Relaxed crystal structures

KLu(CO3)2 (C2/c), relaxed in r2SCAN+rVV10:
{"group": "C2/c", "cell": {"a": 8.3, "b": 9.376, "c": 6.761, "beta": 110.1}, "sites": [["K", "4e", 0, 0.1218, 0.25], ["Lu", "4e", 0, 0.594, 0.25], ["C", "8f", 0.2309, 0.3758, 0.2547], ["O", "8f", 0.0822, 0.381, 0.1032], ["O", "8f", 0.1704, 0.23, 0.723], ["O", "8f", 0.2341, 0.0185, 0.6173]]}

TiO2 (P-3m1), relaxed in r2SCAN+rVV10:
{"group": "P-3m1", "cell": {"a": 2.968, "c": 4.523}, "sites": [["Ti", "1a", 0, 0, 0], ["O", "2d", "1/3", "2/3", 0.2114]]}

KAl(CO3)2 (R-3), relaxed in r2SCAN+rVV10:
{"group": "R-3", "cell": {"a": 4.694, "c": 17.563}, "sites": [["K", "3a", 0, 0, 0], ["Al", "3b", 0, 0, 0.5], ["C", "6c", 0, 0, 0.2269], ["O", "18f", 0.2345, 0.9347, 0.229]]}

C3O2 (Cmc21), relaxed in r2SCAN+rVV10:
{"group": "Cmc2_1", "cell": {"a": 5.727, "b": 8.681, "c": 4.194}, "sites": [["C", "4a", 0, 0.0673, -0.0124], ["C", "4a", 0, 0.0723, 0.3252], ["C", "4a", 0, 0.2153, 0.5], ["O", "4a", 0, 0.201, 0.8353], ["O", "4a", 0, 0.3448, 0.4008]]}

LiAl(CO3)2 (R-3), relaxed in r2SCAN+rVV10:
{"group": "R-3", "cell": {"a": 4.512, "c": 14.499}, "sites": [["Li", "3a", 0, 0, 0], ["Al", "3b", 0, 0, 0.5], ["C", "6c", 0, 0, 0.2424], ["O", "18f", 0.2691, 0.972, 0.2431]]}

NaAl(CO3)2 (R-3), relaxed in r2SCAN+rVV10:
{"group": "R-3", "cell": {"a": 4.618, "c": 15.456}, "sites": [["Na", "3a", 0, 0, 0], ["Al", "3b", 0, 0, 0.5], ["C", "6c", 0, 0, 0.2363], ["O", "18f", 0.2503, 0.9516, 0.2378]]}

KAl(CO3)2 (R-3c), relaxed in r2SCAN+rVV10:
{"group": "R-3c", "cell": {"a": 4.693, "c": 35.135}, "sites": [["K", "6a", 0, 0, 0.25], ["Al", "6b", 0, 0, 0], ["C", "12c", "1/3", "2/3", 0.0301], ["O", "36f", 0.0986, 0.7317, 0.0312]]}

KAl(CO3)2 (C2/c), relaxed in r2SCAN+rVV10:
{"group": "C2/c", "cell": {"a": 7.969, "b": 8.916, "c": 6.414, "beta": 107.54}, "sites": [["K", "4e", 0, 0.097, 0.25], ["Al", "4e", 0, 0.666, 0.25], ["C", "8f", 0.2013, 0.3924, 0.2004], ["O", "8f", 0.0787, 0.3272, 0.0527], ["O", "8f", 0.3487, 0.3269, 0.2903], ["O", "8f", 0.1814, 0.5238, 0.27]]}

NaAl(CO3)2 (C2/c), relaxed in r2SCAN+rVV10:
{"group": "C2/c", "cell": {"a": 7.856, "b": 8.694, "c": 5.871, "beta": 103.94}, "sites": [["Na", "4e", 0, 0.0994, 0.25], ["Al", "4e", 0, 0.6809, 0.25], ["C", "8f", 0.2083, 0.3983, 0.2041], ["O", "8f", 0.0988, 0.3081, 0.0724], ["O", "8f", 0.3587, 0.3481, 0.3181], ["O", "8f", 0.1763, 0.5403, 0.2279]]}

LiAl(CO3)2 (C2/c), relaxed in r2SCAN+rVV10:
{"group": "C2/c", "cell": {"a": 8.23, "b": 8.202, "c": 5.523, "beta": 105.78}, "sites": [["Li", "4e", 0, 0.1055, 0.25], ["Al", "4e", 0, 0.6984, 0.25], ["C", "8f", 0.2085, 0.4033, 0.2096], ["O", "8f", 0.111, 0.2887, 0.0951], ["O", "8f", 0.3653, 0.3736, 0.3232], ["O", "8f", 0.1579, 0.5484, 0.209]]}
